Relaxed structures: Fm-3m TiC(100) on Pnma MoO3(100)

8 cells of TiC(100) on 5 of MoO3(100), with [010] along [02-1]; the film is strained by +0.8% and −4.7% in the plane and +1.1% along its normal. The learned potential PET-MAD placed the film on the substrate, for up to three pairs of terminations. DFT then relaxed up to 6 Å on each side of the interface, with the rest of the substrate held and the rest of the film rigid, and the same atoms of each slab alone.

The interface (48 C, 30 Mo, 90 O and 48 Ti atoms), relaxed in r2SCAN+rVV10:
216
Lattice="-7.3737 3.9015 0 -3.6869 -7.8029 0 0 0 46.08" pbc="T T F"
O -10.141 -3.789 6.62
O -6.455 -3.789 6.62
O -2.768 -3.789 6.62
O -6.455 0.112 6.62
O -2.768 0.112 6.62
Mo -10.141 -3.619 8.276
Mo -6.454 -3.619 8.276
Mo -2.768 -3.619 8.276
Mo -6.454 0.282 8.276
Mo -2.768 0.282 8.276
O -6.456 -5.787 8.493
O -2.769 -5.787 8.493
O -6.456 -1.886 8.493
O -2.769 -1.886 8.493
O -6.456 2.015 8.493
O -8.299 -3.917 8.817
O -4.612 -3.917 8.817
O -8.299 -0.015 8.817
O -4.612 -0.015 8.817
O -0.925 -0.015 8.817
O -10.143 -3.9 10.654
O -6.456 -3.9 10.654
O -2.77 -3.9 10.654
O -6.456 0.001 10.654
O -2.77 0.001 10.654
O -4.614 -5.923 10.954
O -8.301 -2.022 10.954
O -4.614 -2.022 10.954
O -8.3 1.88 10.954
O -4.614 1.88 10.954
Mo -8.297 -4.194 11.182
Mo -4.61 -4.194 11.182
Mo -8.297 -0.292 11.182
Mo -4.61 -0.292 11.182
Mo -0.923 -0.292 11.182
O -8.296 -4.035 12.847
O -4.609 -4.035 12.847
O -8.296 -0.134 12.847
O -4.609 -0.134 12.847
O -0.922 -0.134 12.847
O -6.452 -5.986 13.442
O -10.139 -2.085 13.442
O -6.452 -2.085 13.442
O -2.765 -2.085 13.442
O -6.452 1.817 13.442
Mo -6.452 -6.152 15.108
Mo -10.139 -2.25 15.108
Mo -6.452 -2.25 15.108
Mo -2.765 -2.25 15.108
Mo -6.452 1.651 15.108
O -10.139 -3.984 15.33
O -6.452 -3.984 15.33
O -2.765 -3.984 15.33
O -6.452 -0.082 15.33
O -2.765 -0.082 15.33
O -4.609 -5.853 15.638
O -8.296 -1.951 15.638
O -4.609 -1.951 15.638
O -0.922 -1.951 15.638
O -4.609 1.95 15.638
O -6.452 -5.852 17.459
O -2.765 -5.852 17.459
O -6.452 -1.95 17.459
O -2.765 -1.95 17.459
O -6.452 1.951 17.459
O -8.296 -3.819 17.767
O -4.609 -3.819 17.767
O -8.296 0.082 17.767
O -4.609 0.082 17.767
O -0.922 0.082 17.767
Mo -4.609 -5.553 17.989
Mo -8.296 -1.651 17.989
Mo -4.609 -1.651 17.989
Mo -0.922 -1.651 17.989
Mo -4.609 2.25 17.989
O -4.609 -5.718 19.655
O -8.296 -1.817 19.655
O -4.609 -1.817 19.655
O -0.922 -1.817 19.655
O -4.609 2.085 19.655
O -10.139 -3.767 20.25
O -6.452 -3.767 20.25
O -2.765 -3.767 20.25
O -6.452 0.134 20.25
O -2.765 0.134 20.25
Mo -10.154 -3.613 21.918
Mo -6.443 -3.606 21.908
Mo -2.772 -3.598 21.91
Mo -6.45 0.293 21.916
Mo -2.757 0.285 21.907
O -6.419 -5.776 22.128
O -2.787 -5.773 22.125
O -6.416 -1.862 22.115
O -2.774 -1.848 22.144
O -6.472 2.038 22.115
O -8.286 -3.885 22.435
O -8.31 0.026 22.428
O -4.598 -3.884 22.507
O -0.956 0.031 22.583
O -4.569 0.082 22.551
O -6.417 -3.954 24.177
O -10.106 -3.932 24.163
O -2.775 -3.91 24.229
O -6.515 -0.018 24.163
O -8.294 -2.053 24.422
O -4.582 -1.897 24.518
O -8.327 1.844 24.626
O -4.612 1.915 24.649
Mo -8.258 -4.096 24.723
Mo -8.314 -0.306 24.718
Mo -4.613 -4.071 24.789
Mo -4.653 -0.157 24.802
O -2.706 0.009 24.757
Mo -0.825 -0.318 24.86
O -4.54 -5.833 24.956
O -8.083 -3.864 26.416
O -4.755 -3.555 26.43
O -8.415 -0.388 26.43
O -5.18 -0.055 26.442
O -0.231 -0.384 26.477
Ti -7.756 -3.792 28.505
Ti -4.956 -2.852 28.51
C -6.793 -1.85 28.512
Ti -8.65 -0.843 28.52
Ti -5.864 0.109 28.5
Ti -6.85 3.062 28.533
C -5.914 -4.799 28.576
C -3.102 -3.791 28.593
C -9.596 -2.776 28.554
C -4.012 -0.892 28.593
C -1.328 0.138 28.65
C -7.71 1.124 28.568
C -4.989 2.07 28.553
Ti -4.059 -5.738 28.67
Ti -2.204 -1.834 28.69
Ti -3.133 1.091 28.683
C -4.048 -5.733 30.748
C -7.742 -3.781 30.728
Ti -9.568 -2.816 30.739
C -4.976 -2.82 30.729
Ti -6.814 -1.839 30.711
C -8.643 -0.861 30.731
C -5.891 0.107 30.721
Ti -7.722 1.077 30.742
Ti -4.983 2.073 30.74
C -6.813 3.046 30.735
Ti -5.902 -4.742 30.756
Ti -3.125 -3.792 30.759
C -2.203 -1.846 30.757
Ti -4.067 -0.869 30.759
Ti -1.278 0.112 30.783
C -3.142 1.093 30.757
Ti -4.047 -5.737 32.925
C -5.896 -4.762 32.92
Ti -7.738 -3.784 32.915
C -3.126 -3.79 32.921
C -9.578 -2.81 32.919
Ti -4.975 -2.812 32.914
C -6.813 -1.838 32.918
Ti -2.206 -1.842 32.925
Ti -8.654 -0.866 32.91
C -4.051 -0.865 32.92
Ti -5.894 0.111 32.914
C -1.285 0.114 32.925
C -7.732 1.087 32.92
Ti -3.131 1.093 32.92
C -4.974 2.066 32.919
Ti -6.813 3.036 32.916
C -4.049 -5.739 35.107
Ti -5.893 -4.763 35.096
C -7.736 -3.788 35.107
Ti -3.128 -3.788 35.096
Ti -9.58 -2.813 35.096
C -4.971 -2.813 35.107
Ti -6.815 -1.837 35.096
C -2.206 -1.838 35.107
C -8.658 -0.862 35.107
Ti -4.05 -0.862 35.096
C -5.893 0.113 35.107
Ti -1.285 0.113 35.096
Ti -7.737 1.089 35.096
C -3.127 1.088 35.107
Ti -4.971 2.064 35.096
C -6.814 3.039 35.107
Ti -4.05 -5.738 37.257
C -5.894 -4.764 37.278
Ti -7.737 -3.788 37.257
C -3.129 -3.789 37.278
C -9.581 -2.814 37.278
Ti -4.972 -2.812 37.257
C -6.815 -1.838 37.278
Ti -2.207 -1.837 37.257
Ti -8.659 -0.862 37.257
C -4.05 -0.863 37.278
Ti -5.894 0.114 37.257
C -1.285 0.113 37.278
C -7.737 1.088 37.278
Ti -3.129 1.089 37.257
C -4.972 2.063 37.278
Ti -6.816 3.04 37.257
Ti -5.894 -4.764 39.368
Ti -3.129 -3.789 39.368
Ti -9.581 -2.813 39.368
Ti -6.816 -1.838 39.368
Ti -4.05 -0.863 39.368
Ti -1.285 0.113 39.368
Ti -7.737 1.088 39.368
Ti -4.972 2.063 39.368
C -4.05 -5.739 39.478
C -7.737 -3.788 39.478
C -4.972 -2.812 39.478
C -2.206 -1.837 39.478
C -8.658 -0.862 39.478
C -5.893 0.114 39.478
C -3.128 1.089 39.478
C -6.815 3.04 39.478

The strained slab of Fm-3m TiC(100) alone (48 C and 48 Ti atoms), relaxed in r2SCAN+rVV10:
96
Lattice="-7.3737 3.9015 0 -3.6869 -7.8029 0 0 0 24" pbc="T T F"
C -5.889 -4.782 6.524
C -3.123 -3.807 6.524
C -9.575 -2.832 6.524
C -6.81 -1.856 6.524
C -4.045 -0.881 6.524
C -1.28 0.095 6.524
C -7.732 1.07 6.524
C -4.967 2.045 6.524
Ti -4.045 -5.758 6.631
Ti -7.732 -3.807 6.631
Ti -4.967 -2.832 6.631
Ti -2.202 -1.856 6.631
Ti -8.654 -0.881 6.631
Ti -5.889 0.095 6.631
Ti -3.123 1.07 6.631
Ti -6.81 3.021 6.631
C -4.045 -5.758 8.723
C -7.732 -3.807 8.723
C -4.967 -2.832 8.723
C -2.202 -1.856 8.723
C -8.654 -0.881 8.723
C -5.888 0.094 8.723
C -3.123 1.07 8.723
C -6.81 3.02 8.723
Ti -5.889 -4.782 8.761
Ti -3.123 -3.807 8.761
Ti -9.575 -2.832 8.761
Ti -6.81 -1.856 8.761
Ti -4.045 -0.881 8.761
Ti -1.28 0.094 8.761
Ti -7.732 1.07 8.761
Ti -4.967 2.045 8.761
Ti -4.045 -5.758 10.921
C -5.888 -4.783 10.902
Ti -7.732 -3.807 10.921
C -3.123 -3.807 10.902
C -9.575 -2.832 10.902
Ti -4.967 -2.832 10.921
C -6.81 -1.857 10.902
Ti -2.202 -1.857 10.921
Ti -8.654 -0.881 10.921
C -4.045 -0.881 10.902
Ti -5.888 0.094 10.921
C -1.28 0.094 10.902
C -7.732 1.07 10.902
Ti -3.123 1.069 10.921
C -4.967 2.045 10.902
Ti -6.81 3.02 10.921
C -4.044 -5.758 13.096
Ti -5.888 -4.783 13.085
C -7.731 -3.808 13.096
Ti -3.123 -3.807 13.085
Ti -9.575 -2.832 13.085
C -4.966 -2.832 13.096
Ti -6.81 -1.856 13.085
C -2.201 -1.857 13.096
C -8.653 -0.881 13.096
Ti -4.045 -0.881 13.085
C -5.888 0.094 13.096
Ti -1.28 0.094 13.085
Ti -7.732 1.07 13.085
C -3.123 1.069 13.096
Ti -4.967 2.045 13.085
C -6.809 3.02 13.096
Ti -4.046 -5.758 15.246
Ti -7.733 -3.807 15.246
Ti -4.967 -2.831 15.246
Ti -2.202 -1.856 15.246
Ti -8.654 -0.881 15.246
Ti -5.889 0.095 15.246
Ti -3.124 1.07 15.246
Ti -6.811 3.021 15.246
C -5.889 -4.784 15.268
C -3.124 -3.808 15.268
C -9.576 -2.833 15.268
C -6.811 -1.857 15.268
C -4.045 -0.882 15.268
C -1.28 0.093 15.268
C -7.732 1.069 15.268
C -4.967 2.044 15.268
Ti -5.889 -4.783 17.358
Ti -3.124 -3.808 17.358
Ti -9.576 -2.832 17.358
Ti -6.811 -1.857 17.358
Ti -4.046 -0.882 17.358
Ti -1.28 0.094 17.358
Ti -7.733 1.069 17.358
Ti -4.967 2.044 17.358
C -4.045 -5.758 17.468
C -7.732 -3.807 17.468
C -4.967 -2.832 17.468
C -2.202 -1.856 17.468
C -8.654 -0.881 17.468
C -5.889 0.095 17.468
C -3.123 1.07 17.468
C -6.81 3.021 17.468
